Relaxed structures: MgCl2 on MoO3

In the stack, the two sheets are strained by up to about 3% to share a cell.

The stack (Cl24Mg12Mo20O60), relaxed in r2SCAN+rVV10:
116
Lattice="7.2878 0 0 3.6439 19.0801 0 0 0 26.0123" pbc="T T F"
O 0.91 3.68 6.978
O 4.554 3.68 6.978
O 4.554 7.496 6.976
O 8.198 7.496 6.976
O 4.554 11.311 6.977
O 8.198 11.311 6.977
O 4.554 15.127 6.979
O 8.197 15.127 6.979
O 4.554 18.942 6.977
O 8.198 18.942 6.977
Mo 0.911 3.565 8.644
Mo 4.555 3.565 8.644
Mo 4.555 7.382 8.642
Mo 8.199 7.382 8.642
Mo 4.555 11.198 8.643
Mo 8.199 11.198 8.643
Mo 4.555 15.013 8.645
Mo 8.199 15.013 8.645
Mo 4.555 18.829 8.644
Mo 8.199 18.829 8.644
O 0.911 1.822 8.912
O 4.555 1.822 8.912
O 4.555 5.639 8.913
O 8.199 5.639 8.913
O 4.555 9.455 8.913
O 8.199 9.455 8.913
O 4.555 13.27 8.913
O 8.199 13.27 8.913
O 4.556 17.086 8.912
O 8.2 17.086 8.912
O 2.734 0.012 9.202
O 6.378 0.012 9.202
O 2.733 3.828 9.203
O 6.377 3.828 9.203
O 2.733 7.644 9.201
O 6.377 7.644 9.201
O 2.733 11.462 9.202
O 6.377 11.462 9.202
O 6.377 15.276 9.203
O 10.021 15.276 9.203
O 0.911 3.806 11.079
O 4.555 3.806 11.079
O 4.556 7.621 11.073
O 8.2 7.621 11.073
O 4.555 11.439 11.08
O 8.199 11.439 11.08
O 4.556 15.254 11.081
O 8.2 15.254 11.081
O 4.556 19.07 11.078
O 8.2 19.07 11.078
O 2.734 1.996 11.371
O 6.377 1.996 11.371
O 2.734 5.812 11.369
O 6.378 5.812 11.369
O 2.733 9.631 11.367
O 6.377 9.631 11.367
O 2.733 13.445 11.369
O 6.377 13.445 11.369
O 6.378 17.26 11.368
O 10.022 17.26 11.368
Mo 2.734 0.252 11.638
Mo 6.378 0.252 11.638
Mo 2.733 4.069 11.639
Mo 6.377 4.069 11.639
Mo 2.736 7.886 11.629
Mo 6.38 7.886 11.629
Mo 2.733 11.702 11.641
Mo 6.377 11.702 11.641
Mo 6.378 15.517 11.641
Mo 10.022 15.517 11.641
O 2.74 0.131 13.303
O 6.384 0.131 13.303
O 2.725 3.952 13.305
O 6.369 3.952 13.305
O 2.749 7.771 13.295
O 6.393 7.771 13.295
O 2.727 11.592 13.307
O 6.371 11.592 13.307
O 6.381 15.407 13.308
O 10.025 15.407 13.308
Cl 2.125 1.24 16.279
Cl 5.769 1.24 16.279
Cl 3.966 4.414 16.283
Cl 7.61 4.414 16.283
Cl 2.119 7.585 16.297
Cl 5.763 7.585 16.297
Cl 3.958 10.766 16.274
Cl 7.601 10.766 16.274
Cl 5.777 13.946 16.278
Cl 9.421 13.946 16.278
Cl 3.954 17.131 16.266
Cl 7.598 17.131 16.266
Mg 0.301 0.164 17.632
Mg 3.944 0.164 17.632
Mg 2.144 3.349 17.644
Mg 5.788 3.349 17.644
Mg 3.94 6.526 17.648
Mg 7.584 6.526 17.648
Mg 2.124 9.695 17.634
Mg 5.768 9.695 17.634
Mg 3.965 12.883 17.643
Mg 7.609 12.883 17.643
Mg 5.765 16.066 17.64
Mg 9.409 16.066 17.64
Cl 3.957 2.286 19
Cl 7.601 2.286 19
Cl 2.132 5.467 19.004
Cl 5.775 5.467 19.004
Cl 3.95 8.651 19
Cl 7.594 8.651 19
Cl 5.781 11.826 18.998
Cl 9.425 11.826 18.998
Cl 3.952 15.011 18.997
Cl 7.596 15.011 18.997
Cl 5.773 18.188 18.992
Cl 9.417 18.188 18.992
